Relaxed point defects in Mg2Al2O5 (C2/m)

Each is one defect in a periodic cell, named by the atoms that it adds and removes. Nearby atoms may have rearranged, and its site needn't be the most stable one. Unless it was free, the lattice is the bulk crystal's, which may come from another functional.

One interstitial Cu atom (Al24CuMg24O60, charge +1), loosely relaxed in r2SCAN:
109
Lattice="0.802 -8.786 -5.6643 -0.802 -8.786 5.6643 -9.4134 -1.4643 -5.6953" pbc="T T T"
O -6.97 -10.215 -8.675
O -7.121 -7.304 -8.436
Mg -4.948 -10.279 -8.031
O -9.144 -14.588 -7.127
O -9.158 -5.849 -7.131
Al -8.19 -13.094 -7.005
Al -8.215 -7.335 -7.001
Al -8.219 -4.376 -6.987
Cu -7.024 -9.718 -6.913
O -5.122 -11.691 -6.589
O -5.147 -8.787 -6.59
O -5.152 -5.846 -6.594
Mg -3.124 -11.714 -6.188
Mg -3.121 -8.762 -6.169
Al -9.191 -10.256 -6.132
O -1.059 -8.765 -6.025
O -7.526 -16.08 -5.334
O -7.557 -13.11 -5.309
O -7.565 -7.331 -5.304
O -7.536 -4.372 -5.331
Mg -5.465 -13.164 -5.223
O -7.647 -10.208 -5.17
Mg -5.474 -7.295 -5.209
Mg -5.449 -4.373 -5.225
Mg -5.384 -10.271 -5.148
O -3.461 -13.165 -4.817
O -3.436 -10.238 -4.799
O -3.478 -7.304 -4.812
Al -0.369 -11.701 -4.429
Al -0.35 -8.761 -4.362
O 0.583 -10.241 -4.297
O 0.583 -7.279 -4.297
Al -7.757 -17.557 -4.106
Al -7.784 -14.622 -4.053
Al -7.76 -2.891 -4.078
Al -7.758 -11.707 -3.965
Al -7.771 -8.745 -3.955
Al -7.785 -5.822 -4.049
O -5.731 -17.517 -3.771
O -5.857 -14.61 -3.765
O -5.854 -5.849 -3.755
O -5.755 -2.941 -3.787
O -5.843 -11.69 -3.74
O -5.844 -8.776 -3.742
Mg -3.461 -14.624 -3.456
Mg -3.485 -11.722 -3.461
Mg -3.481 -8.76 -3.46
Mg -3.503 -5.821 -3.476
Mg -3.465 -2.92 -3.478
O -1.452 -14.641 -2.987
O -1.476 -11.723 -3.02
O -1.485 -8.76 -2.972
O -1.478 -5.809 -3.018
O -7.939 -13.141 -2.757
O -7.937 -7.31 -2.751
O -7.913 -4.356 -2.771
O -7.923 -10.23 -2.721
Mg -5.91 -16.078 -2.298
Mg -5.896 -13.169 -2.279
Mg -5.904 -10.228 -2.261
Mg -5.907 -7.292 -2.278
Mg -5.909 -4.368 -2.295
O -3.567 -16.075 -1.964
O -3.536 -13.167 -1.999
O -3.522 -10.225 -1.987
O -3.527 -7.301 -1.986
O -3.533 -4.368 -2
O -3.578 -1.456 -1.975
Al -1.647 -10.306 -1.789
Al -1.655 -7.223 -1.78
Al -1.59 -13.17 -1.703
Al -1.601 -4.36 -1.71
Al -1.636 -16.076 -1.629
Al -1.639 -1.45 -1.637
O -9.983 -11.693 -1.482
O -9.98 -8.757 -1.476
O 0.16 -10.244 -1.408
O 0.146 -7.283 -1.377
Al -9.029 -10.227 -1.33
Al -9.023 -7.284 -1.322
O -5.902 -11.697 -0.935
O -5.896 -8.754 -0.93
O -5.927 -5.834 -0.93
Mg -3.943 -14.621 -0.53
Mg -3.919 -11.709 -0.529
Mg -3.919 -8.762 -0.533
Mg -3.929 -5.82 -0.529
O -1.846 -14.614 -0.423
O -1.864 -11.708 -0.441
O -1.723 -8.764 -0.381
O -1.871 -5.815 -0.435
O -1.849 -2.912 -0.427
O -8.286 -10.224 0.257
Mg -6.23 -10.231 0.43
Mg -6.234 -7.291 0.443
O -4.24 -13.167 0.833
O -4.18 -10.211 0.849
O -4.18 -7.303 0.849
Al -1.174 -14.605 1.238
Al -1.196 -11.68 1.218
Al -1.198 -5.838 1.224
O -0.275 -10.129 1.297
O -0.284 -7.382 1.324
O -0.225 -13.132 1.368
Al -1.399 -8.756 1.423
O -0.225 -4.388 1.372
Mg -4.36 -8.749 2.222
O -2.257 -11.666 2.669
O -2.375 -8.763 2.808

One interstitial Cu atom (Al24CuMg24O60, charge +3, atomic moments summing to 1.8 μB), loosely relaxed in r2SCAN:
109
Lattice="0.802 -8.786 -5.6643 -0.802 -8.786 5.6643 -9.4134 -1.4643 -5.6953" pbc="T T T"
O -7.129 -10.242 -8.397
O -7.129 -7.328 -8.401
Mg -5.147 -10.253 -7.921
O -9.189 -14.649 -7.137
O -9.19 -11.711 -7.084
O -9.174 -8.787 -7.09
O -9.179 -5.859 -7.093
Al -8.218 -13.182 -6.971
Al -8.211 -10.253 -6.972
Al -8.209 -7.321 -6.974
Al -8.21 -4.392 -6.965
O -5.127 -11.712 -6.555
O -5.128 -8.787 -6.562
O -5.115 -5.859 -6.56
Mg -3.118 -11.707 -6.177
Mg -3.122 -8.783 -6.174
O -1.053 -8.788 -6.087
O -7.572 -16.113 -5.297
O -7.531 -13.209 -5.305
O -7.555 -10.261 -5.293
O -7.551 -7.312 -5.295
O -7.518 -4.365 -5.304
Mg -5.494 -13.186 -5.2
Mg -5.479 -10.244 -5.188
Mg -5.466 -7.319 -5.192
Mg -5.469 -4.387 -5.187
O -3.489 -13.191 -4.811
O -3.463 -10.252 -4.803
O -3.445 -7.324 -4.798
Al -0.399 -11.663 -4.408
Al -0.405 -8.777 -4.399
O -9.567 -11.845 -4.288
O 0.564 -10.22 -4.262
O 0.549 -7.323 -4.264
O -9.561 -5.726 -4.289
Al -7.817 -17.576 -4.019
Al -7.81 -14.652 -4.019
Al -7.744 -11.758 -4.017
Al -7.751 -8.785 -4.021
Al -7.734 -5.813 -4.017
Al -7.8 -2.919 -4.022
O -5.825 -17.568 -3.722
O -5.816 -14.657 -3.719
O -5.837 -11.725 -3.721
O -5.843 -8.785 -3.727
O -5.827 -5.851 -3.726
O -5.828 -2.919 -3.718
Mg -3.651 -14.58 -3.395
Mg -3.503 -11.717 -3.447
Mg -3.492 -8.78 -3.441
Mg -3.495 -5.862 -3.443
Mg -3.505 -2.925 -3.445
O -1.463 -14.688 -3.088
O -1.486 -11.722 -2.985
O -1.479 -5.856 -2.957
O -1.479 -8.788 -2.943
O -7.911 -13.209 -2.721
O -7.946 -10.264 -2.746
O -7.946 -7.312 -2.749
O -7.913 -4.364 -2.721
Mg -5.952 -16.113 -2.255
Mg -5.948 -10.255 -2.271
Mg -5.943 -7.318 -2.273
Mg -5.932 -4.381 -2.269
Mg -5.939 -13.185 -2.248
O -3.529 -16.111 -2.009
O -3.543 -13.177 -1.972
O -3.543 -10.253 -1.979
O -3.54 -4.389 -1.981
O -3.542 -1.47 -1.967
O -3.541 -7.322 -1.934
Al -1.607 -16.119 -1.658
Al -1.625 -13.158 -1.674
Al -1.61 -10.282 -1.714
Al -1.589 -7.314 -1.713
Al -1.602 -4.363 -1.713
Al -1.616 -1.485 -1.671
O -9.979 -11.713 -1.456
O -9.977 -8.789 -1.457
Al -9.015 -10.252 -1.294
Al -9.023 -7.322 -1.306
O -5.928 -11.711 -0.9
O -5.973 -8.786 -0.911
O -5.956 -5.862 -0.909
Mg -4.004 -8.867 -0.592
Mg -3.986 -5.777 -0.591
Mg -3.917 -14.654 -0.51
Mg -3.925 -11.719 -0.514
O -1.85 -14.645 -0.438
O -1.863 -11.708 -0.412
O -1.858 -2.933 -0.41
O -1.871 -8.74 -0.288
O -1.842 -5.872 -0.327
O -8.354 -10.243 0.373
Mg -6.37 -7.326 0.442
Mg -6.306 -10.256 0.473
O -4.366 -7.328 0.845
O -4.255 -13.179 0.856
O -4.292 -10.241 0.852
Cu -2.598 -7.318 1.07
Al -1.205 -14.654 1.255
Al -1.207 -11.765 1.256
Al -0.978 -8.913 1.323
Al -0.967 -5.729 1.282
O -0.243 -13.207 1.394
O -0.223 -7.322 1.4
Mg -4.438 -8.858 2.272
O -2.249 -8.778 2.626
O -2.286 -11.711 2.682

One interstitial Cu atom (Al24CuMg24O60, charge -1), loosely relaxed in r2SCAN:
109
Lattice="0.802 -8.786 -5.6643 -0.802 -8.786 5.6643 -9.4134 -1.4643 -5.6953" pbc="T T T"
O -7.154 -10.269 -8.387
O -7.155 -7.319 -8.388
Mg -5.154 -10.263 -7.911
O -9.151 -14.62 -7.065
O -9.135 -11.738 -7.122
O -9.155 -8.789 -7.093
O -9.131 -5.836 -7.119
Al -8.178 -13.181 -6.958
Al -8.217 -10.261 -6.941
Al -8.216 -7.317 -6.94
Al -8.187 -4.387 -6.946
O -5.158 -11.723 -6.561
O -5.145 -8.786 -6.565
O -5.142 -5.854 -6.568
Mg -3.145 -11.713 -6.166
Mg -3.139 -8.786 -6.15
O -1.079 -8.792 -6.017
O -7.625 -16.103 -5.288
O -7.56 -13.163 -5.279
O -7.492 -10.273 -5.302
O -7.488 -7.298 -5.302
O -7.54 -4.405 -5.279
Mg -5.496 -13.177 -5.181
Mg -5.452 -10.264 -5.19
Mg -5.451 -7.308 -5.196
Mg -5.467 -4.396 -5.176
O -3.494 -13.177 -4.782
O -3.469 -10.257 -4.789
O -3.476 -7.321 -4.78
Al -0.388 -11.776 -4.387
Al -0.389 -8.805 -4.383
O 0.553 -10.287 -4.253
O -9.404 -8.785 -4.253
O 0.554 -7.331 -4.244
Al -7.832 -17.587 -3.997
Al -7.834 -14.62 -3.997
Al -7.806 -11.693 -4.014
Al -7.679 -8.786 -3.993
Al -7.795 -5.877 -4.012
Al -7.81 -2.942 -4.015
O -5.937 -17.597 -3.715
O -5.932 -14.622 -3.714
O -5.844 -11.719 -3.719
O -5.817 -8.787 -3.721
O -5.832 -5.854 -3.724
O -5.873 -2.928 -3.722
Mg -3.584 -14.582 -3.362
Mg -3.5 -11.715 -3.427
Mg -3.49 -8.79 -3.434
Mg -3.486 -5.853 -3.432
Mg -3.497 -2.93 -3.424
O -1.485 -11.714 -2.96
O -1.494 -8.792 -2.996
O -1.488 -5.857 -2.997
O -1.437 -14.553 -2.813
O -7.939 -13.154 -2.725
O -7.879 -10.274 -2.699
O -7.878 -7.299 -2.692
O -7.922 -4.405 -2.737
Mg -5.947 -16.108 -2.268
Mg -5.881 -7.309 -2.25
Mg -5.917 -4.386 -2.267
Mg -5.942 -13.168 -2.246
Mg -5.892 -10.275 -2.249
O -3.605 -10.268 -1.981
O -3.59 -4.377 -1.982
O -3.562 -16.109 -1.939
O -3.59 -13.16 -1.939
O -3.586 -7.322 -1.944
O -3.595 -1.486 -1.94
Al -1.609 -16.111 -1.663
Al -1.581 -10.272 -1.711
Al -1.609 -7.321 -1.651
Al -1.578 -4.374 -1.712
Al -1.602 -13.169 -1.624
Al -1.598 -1.473 -1.622
O -9.951 -11.728 -1.389
O -9.962 -8.796 -1.419
Al -9.005 -10.257 -1.306
Al -9.035 -7.318 -1.323
O -5.964 -11.722 -0.882
O -5.99 -8.802 -0.917
O -5.988 -5.836 -0.911
Mg -3.937 -14.643 -0.485
Mg -3.952 -11.723 -0.494
Mg -3.979 -8.853 -0.539
O -1.771 -8.903 -0.529
Mg -3.974 -5.788 -0.542
O -1.764 -5.741 -0.529
O -1.875 -14.64 -0.352
O -1.867 -11.72 -0.394
O -1.862 -2.924 -0.393
O -8.375 -10.262 0.38
Mg -6.458 -7.321 0.421
Mg -6.309 -10.254 0.48
O -4.272 -13.175 0.881
O -4.305 -10.257 0.882
O -4.687 -7.326 0.959
Cu -2.923 -7.322 1.069
Al -1.185 -14.636 1.282
Al -1.195 -11.652 1.276
Al -1.189 -8.64 1.266
Al -1.185 -5.999 1.263
O -0.26 -13.143 1.417
O -0.247 -10.181 1.408
O -0.238 -4.459 1.409
Mg -4.386 -8.852 2.302
O -2.283 -11.713 2.708
O -2.249 -8.879 2.848

One interstitial Cu atom (Al24CuMg24O60, atomic moments summing to 0.7 μB), loosely relaxed in r2SCAN:
109
Lattice="0.802 -8.786 -5.6643 -0.802 -8.786 5.6643 -9.4134 -1.4643 -5.6953" pbc="T T T"
O -7.149 -10.26 -8.388
O -7.151 -7.322 -8.389
Mg -5.156 -10.261 -7.91
O -9.166 -14.63 -7.081
O -9.157 -11.726 -7.101
O -9.16 -8.788 -7.087
O -9.155 -5.85 -7.098
Al -8.198 -13.18 -6.958
Al -8.213 -10.258 -6.947
Al -8.212 -7.319 -6.945
Al -8.204 -4.392 -6.949
O -5.151 -11.718 -6.559
O -5.141 -8.786 -6.562
O -5.137 -5.857 -6.564
Mg -3.144 -11.71 -6.162
Mg -3.139 -8.787 -6.153
O -1.071 -8.789 -6.038
O -7.61 -16.107 -5.285
O -7.556 -13.178 -5.283
O -7.508 -10.269 -5.297
O -7.505 -7.303 -5.296
O -7.538 -4.394 -5.285
Mg -5.498 -13.176 -5.186
Mg -5.454 -10.26 -5.188
Mg -5.452 -7.312 -5.192
Mg -5.465 -4.393 -5.178
O -3.494 -13.184 -4.785
O -3.463 -10.255 -4.785
O -3.464 -7.321 -4.779
Al -0.394 -11.738 -4.384
Al -0.399 -8.796 -4.383
O 0.553 -10.265 -4.253
O -9.461 -8.785 -4.262
O 0.547 -7.328 -4.246
Al -7.829 -17.584 -4.001
Al -7.828 -14.631 -4
Al -7.787 -11.714 -4.012
Al -7.699 -8.787 -4
Al -7.779 -5.856 -4.011
Al -7.809 -2.935 -4.016
O -5.909 -17.587 -3.715
O -5.903 -14.633 -3.714
O -5.849 -11.723 -3.718
O -5.826 -8.787 -3.72
O -5.839 -5.853 -3.722
O -5.867 -2.925 -3.721
Mg -3.616 -14.587 -3.376
Mg -3.498 -11.715 -3.428
Mg -3.493 -8.789 -3.432
Mg -3.493 -5.853 -3.431
Mg -3.497 -2.93 -3.425
O -1.485 -11.713 -2.956
O -1.491 -8.788 -2.969
O -1.488 -5.86 -2.969
O -1.441 -14.591 -2.886
O -7.937 -13.173 -2.72
O -7.901 -10.272 -2.711
O -7.901 -7.304 -2.709
O -7.927 -4.391 -2.73
Mg -5.957 -16.109 -2.258
Mg -5.913 -10.274 -2.253
Mg -5.908 -7.312 -2.254
Mg -5.931 -4.379 -2.265
Mg -5.947 -13.174 -2.242
O -3.55 -16.108 -1.96
O -3.582 -10.26 -1.969
O -3.571 -4.385 -1.969
O -3.57 -13.168 -1.945
O -3.574 -7.322 -1.934
O -3.571 -1.478 -1.945
Al -1.601 -10.263 -1.684
Al -1.602 -7.323 -1.676
Al -1.599 -4.382 -1.685
Al -1.611 -16.111 -1.65
Al -1.613 -13.17 -1.646
Al -1.609 -1.472 -1.644
O -9.964 -11.722 -1.407
O -9.966 -8.793 -1.426
Al -9.008 -10.256 -1.299
Al -9.03 -7.318 -1.312
O -5.956 -11.721 -0.887
O -6.001 -8.801 -0.918
O -5.997 -5.84 -0.914
Mg -4.007 -5.789 -0.552
Mg -3.938 -14.642 -0.487
Mg -3.95 -11.723 -0.493
Mg -4.01 -8.853 -0.549
O -1.869 -14.643 -0.374
O -1.868 -11.714 -0.39
O -1.804 -8.847 -0.449
O -1.801 -5.797 -0.449
O -1.864 -2.929 -0.389
O -8.372 -10.257 0.381
Mg -6.43 -7.323 0.432
Mg -6.309 -10.259 0.479
O -4.265 -13.175 0.883
O -4.302 -10.248 0.879
O -4.605 -7.325 0.905
Cu -2.839 -7.32 1.054
Al -1.197 -14.641 1.281
Al -1.201 -11.69 1.279
Al -1.116 -8.732 1.292
Al -1.114 -5.909 1.29
O -0.259 -13.164 1.418
O -0.222 -10.24 1.413
O -0.217 -4.402 1.413
Mg -4.416 -8.846 2.289
O -2.285 -11.714 2.711
O -2.248 -8.84 2.776

One interstitial Cu atom (Al24CuMg24O60, charge +2, atomic moments summing to 0.9 μB), loosely relaxed in r2SCAN:
109
Lattice="0.802 -8.786 -5.6643 -0.802 -8.786 5.6643 -9.4134 -1.4643 -5.6953" pbc="T T T"
O -6.926 -10.186 -8.688
O -7.125 -7.313 -8.433
Mg -4.899 -10.289 -8.059
O -9.146 -14.58 -7.126
O -9.207 -11.647 -7.071
O -9.162 -8.828 -7.052
O -9.161 -5.843 -7.133
Al -8.197 -13.088 -6.999
Cu -7.083 -9.832 -6.966
Al -8.221 -7.317 -6.998
Al -8.219 -4.371 -6.988
O -5.182 -11.668 -6.6
O -5.324 -8.853 -6.616
O -5.162 -5.856 -6.596
Mg -3.131 -11.716 -6.189
Mg -3.11 -8.771 -6.164
Al -9.282 -10.266 -5.967
O -1.064 -8.765 -6.011
O -7.522 -16.069 -5.338
O -7.564 -13.095 -5.301
O -7.577 -7.339 -5.304
O -7.535 -4.375 -5.334
Mg -5.466 -13.168 -5.222
O -7.619 -10.196 -5.199
Mg -5.501 -7.288 -5.202
Mg -5.443 -4.378 -5.228
Mg -5.385 -10.277 -5.116
O -3.461 -13.159 -4.825
O -3.447 -10.234 -4.812
O -3.513 -7.324 -4.833
Al -0.338 -8.757 -4.361
O 0.601 -10.233 -4.286
O 0.597 -7.276 -4.298
Al -7.746 -17.53 -4.139
Al -7.784 -14.615 -4.052
Al -7.742 -2.907 -4.101
Al -7.789 -5.821 -4.045
Al -7.739 -11.714 -3.948
Al -7.76 -8.737 -3.943
O -5.718 -17.508 -3.775
O -5.86 -14.606 -3.766
O -5.865 -5.848 -3.756
O -5.762 -2.945 -3.796
O -5.842 -11.691 -3.735
O -5.848 -8.774 -3.742
Mg -3.458 -14.621 -3.457
Mg -3.472 -11.719 -3.461
Mg -3.478 -8.76 -3.459
Mg -3.493 -5.832 -3.479
Mg -3.446 -2.925 -3.483
O -1.45 -14.652 -2.987
O -1.459 -11.709 -3.018
O -1.471 -8.756 -2.97
O -1.454 -5.827 -3.011
O -7.941 -13.138 -2.756
O -7.943 -7.308 -2.753
O -7.919 -4.343 -2.768
O -7.919 -10.229 -2.738
Mg -5.918 -16.071 -2.307
Mg -5.89 -13.17 -2.275
Mg -5.893 -10.227 -2.257
Mg -5.904 -7.288 -2.278
Mg -5.916 -4.375 -2.299
O -3.603 -16.083 -1.956
O -3.525 -13.166 -2
O -3.514 -10.224 -1.995
O -3.516 -7.298 -1.995
O -3.521 -4.367 -2
O -3.608 -1.458 -1.968
Al -1.629 -10.295 -1.796
Al -1.629 -7.241 -1.784
Al -1.588 -13.167 -1.704
Al -1.596 -4.36 -1.711
Al -1.638 -16.074 -1.614
Al -1.635 -1.451 -1.622
O -9.981 -11.687 -1.482
O -9.978 -8.756 -1.476
Al -9.023 -10.223 -1.337
Al -9.026 -7.277 -1.325
O -5.893 -11.698 -0.934
O -5.894 -8.751 -0.93
O -5.917 -5.83 -0.931
Mg -3.95 -14.624 -0.533
Mg -3.906 -11.707 -0.533
Mg -3.921 -8.759 -0.547
Mg -3.912 -5.823 -0.536
O -1.849 -14.616 -0.422
O -1.845 -11.69 -0.448
O -1.759 -8.751 -0.385
O -1.833 -5.837 -0.449
O -1.849 -2.907 -0.423
O -8.281 -10.219 0.259
Mg -6.219 -10.231 0.422
Mg -6.223 -7.283 0.439
O -4.233 -13.173 0.833
O -4.16 -10.205 0.854
O -4.153 -7.304 0.85
Al -1.164 -14.601 1.235
Al -1.19 -11.67 1.216
Al -1.194 -5.842 1.224
Al -1.158 -2.911 1.236
O -0.295 -10.083 1.277
O -0.302 -7.417 1.302
O -0.222 -13.124 1.368
Al -1.494 -8.745 1.433
O -0.224 -4.391 1.372
Mg -4.377 -8.743 2.224
O -2.251 -11.653 2.67
O -2.406 -8.762 2.844
